Relaxed structures: Fm-3m CoO(100) on F-43m ScNiSb(100)

2 cells of CoO(100) on 2 of ScNiSb(100), with [011] along [001]; the film is strained by +1.8% and +1.7% in the plane and −0.8% along its normal. The learned potential PET-MAD placed the film on the substrate, for up to three pairs of terminations. DFT then relaxed up to 6 Å on each side of the interface, with the rest of the substrate held and the rest of the film rigid, and the same atoms of each slab alone.

The interface (44 Co, 16 Ni, 44 O, 16 Sb and 16 Sc atoms), relaxed in r2SCAN+rVV10:
136
Lattice="4.2891 4.2891 0 -4.2891 4.2891 0 0 0 60.48" pbc="T T F"
Ni 0.002 6.431 6.969
Sb -0.002 0.063 8.084
Sb -0.002 4.222 8.089
Sc -2.136 2.144 8.214
Sc 2.133 2.144 8.214
Ni -2.144 4.288 9.7
Ni 2.146 4.287 9.699
Sb -2.142 2.142 11.201
Sb 2.139 2.143 11.201
Sc 0 4.291 11.169
Sc 0.001 8.575 11.169
Ni 0 2.145 12.686
Ni 0 6.434 12.686
Sb 0 0 14.203
Sc -2.145 2.145 14.203
Sc 2.145 2.145 14.203
Sb 0 4.289 14.203
Ni -2.145 4.289 15.719
Ni 2.145 4.289 15.719
Sc 0 0 17.235
Sb -2.145 2.145 17.235
Sb 2.145 2.145 17.235
Sc 0 4.289 17.235
Ni 0 2.145 18.752
Ni 0 6.434 18.752
Sb 0 0 20.268
Sc -2.145 2.145 20.268
Sc 2.145 2.145 20.268
Sb 0 4.289 20.268
Ni -2.145 4.289 21.785
Ni 2.145 4.289 21.785
Sc 0 0 23.301
Sb -2.145 2.145 23.301
Sb 2.145 2.145 23.301
Sc 0 4.289 23.301
Ni 0 2.145 24.818
Ni 0 6.434 24.818
Sb -0.007 4.299 26.349
Sb 4.282 4.287 26.346
Sc -2.142 2.15 26.359
Sc 2.131 2.15 26.361
Ni -2.158 4.299 27.868
Ni 2.135 4.3 27.87
Sb 2.127 2.16 29.434
Sc -0.028 4.342 29.403
Sc 4.273 4.273 29.385
Sb 2.123 6.446 29.432
Ni -0.03 2.181 30.846
Co -2.17 2.194 32.529
Co -2.133 6.437 32.541
Co 0.077 4.359 32.62
O -0.013 6.425 32.65
O -0.007 2.165 32.719
O -2.199 4.309 32.654
O 2.15 4.3 32.653
Co 0.009 8.52 32.666
O -0.042 0.046 34.726
Co -0.031 2.174 34.747
O 2.124 2.185 34.695
Co -2.18 4.318 34.692
O -0.053 4.297 34.72
Co 2.117 4.318 34.694
Co -0.032 6.445 34.712
O 2.102 6.456 34.691
O -0.037 2.173 36.801
Co 2.113 2.176 36.778
O -2.182 4.323 36.784
Co -0.037 4.319 36.79
O 2.106 4.318 36.785
Co 4.253 4.317 36.794
O -0.032 6.466 36.789
Co 2.105 6.465 36.777
Co -0.038 2.178 38.862
O 2.106 2.178 38.862
Co -2.183 4.323 38.862
O -0.038 4.323 38.862
Co 2.106 4.323 38.862
O 4.251 4.323 38.862
Co -0.038 6.468 38.862
O 2.106 6.468 38.862
O -0.041 2.181 40.953
Co 2.103 2.181 40.953
O -2.186 4.326 40.953
Co -0.041 4.326 40.953
O 2.103 4.326 40.953
Co 4.248 4.326 40.953
O -0.041 6.47 40.953
Co 2.103 6.47 40.953
Co -0.044 2.184 43.045
O 2.101 2.184 43.045
Co -2.188 4.328 43.045
O -0.044 4.328 43.045
Co 2.101 4.328 43.045
O 4.245 4.328 43.045
Co -0.044 6.473 43.045
O 2.101 6.473 43.045
O -0.047 2.187 45.137
Co 2.098 2.187 45.137
O -2.191 4.331 45.137
Co -0.047 4.331 45.137
O 2.098 4.331 45.137
Co 4.242 4.331 45.137
O -0.047 6.476 45.137
Co 2.098 6.476 45.137
Co -0.049 2.189 47.228
O 2.095 2.189 47.228
Co -2.194 4.334 47.228
O -0.049 4.334 47.228
Co 2.095 4.334 47.228
O 4.24 4.334 47.228
Co -0.049 6.478 47.228
O 2.095 6.478 47.228
O -0.05 2.188 49.287
Co 2.095 2.188 49.301
O -2.195 4.333 49.286
Co -0.049 4.333 49.301
O 2.095 4.332 49.287
Co 4.239 4.333 49.301
O -0.05 6.478 49.286
Co 2.095 6.477 49.301
Co -0.051 2.187 51.372
O 2.094 2.188 51.354
Co -2.195 4.332 51.372
O -0.051 4.332 51.352
Co 2.094 4.332 51.372
O 4.238 4.332 51.354
Co -0.051 6.476 51.372
O 2.094 6.476 51.352
Co 2.095 2.186 53.433
Co -0.05 4.331 53.431
Co 4.239 4.33 53.433
Co 2.095 6.475 53.431
O -0.05 2.186 53.455
O -2.196 4.332 53.454
O 2.095 4.33 53.455
O -0.051 6.476 53.454

The strained slab of Fm-3m CoO(100) alone (44 Co and 44 O atoms), relaxed in r2SCAN+rVV10:
88
Lattice="4.2891 4.2891 0 -4.2891 4.2891 0 0 0 34.56" pbc="T T F"
O -0.035 2.178 6.873
Co 2.124 2.163 6.898
O -2.179 4.322 6.873
Co -0.02 4.308 6.898
O 2.11 4.322 6.872
Co 4.269 4.308 6.898
O -0.035 6.467 6.873
Co 2.124 6.452 6.898
Co -0.035 2.179 8.943
Co -2.18 4.323 8.943
Co 2.109 4.323 8.943
Co -0.035 6.468 8.943
O 2.106 2.182 8.962
O -0.039 4.327 8.962
O 4.25 4.327 8.962
O 2.106 6.471 8.963
Co -0.035 0.035 11.024
Co -2.18 2.18 11.025
O -0.034 2.179 11.028
Co 2.109 2.18 11.024
O -2.179 4.324 11.028
Co -0.035 4.325 11.024
O 2.11 4.324 11.028
O -0.034 6.468 11.028
O -0.033 0.035 13.096
O -2.178 2.179 13.096
Co -0.033 2.18 13.096
O 2.111 2.18 13.096
Co -2.178 4.324 13.096
O -0.033 4.324 13.096
Co 2.111 4.324 13.096
Co -0.033 6.469 13.096
Co -0.036 0.038 15.188
Co -2.18 2.182 15.188
O -0.036 2.182 15.188
Co 2.109 2.182 15.188
O -2.18 4.327 15.188
Co -0.036 4.327 15.188
O 2.109 4.327 15.188
O -0.036 6.471 15.188
O -0.039 0.04 17.28
O -2.183 2.185 17.28
Co -0.039 2.185 17.28
O 2.106 2.185 17.28
Co -2.183 4.33 17.28
O -0.039 4.33 17.28
Co 2.106 4.33 17.28
Co -0.039 6.474 17.28
Co -0.041 0.043 19.371
Co -2.186 2.188 19.371
O -0.041 2.188 19.371
Co 2.103 2.188 19.371
O -2.186 4.332 19.371
Co -0.041 4.332 19.371
O 2.103 4.332 19.371
O -0.041 6.477 19.371
O -0.044 0.046 21.463
O -2.189 2.19 21.463
Co -0.044 2.19 21.463
O 2.101 2.19 21.463
Co -2.189 4.335 21.463
O -0.044 4.335 21.463
Co 2.101 4.335 21.463
Co -0.044 6.479 21.463
Co -0.044 0.045 23.536
Co -2.189 2.189 23.536
O -0.044 2.189 23.522
Co 2.1 2.189 23.536
O -2.189 4.334 23.521
Co -0.044 4.334 23.536
O 2.1 4.333 23.522
O -0.045 6.479 23.521
Co -0.045 2.188 25.607
O 2.099 2.189 25.589
Co -2.19 4.333 25.606
O -0.046 4.333 25.587
Co 2.099 4.333 25.607
O 4.244 4.333 25.589
Co -0.045 6.477 25.606
O 2.099 6.477 25.587
O -0.045 2.187 27.689
Co 2.1 2.187 27.668
O -2.19 4.333 27.689
Co -0.044 4.332 27.666
O 2.1 4.331 27.689
Co 4.245 4.332 27.668
O -0.046 6.477 27.689
Co 2.1 6.476 27.666
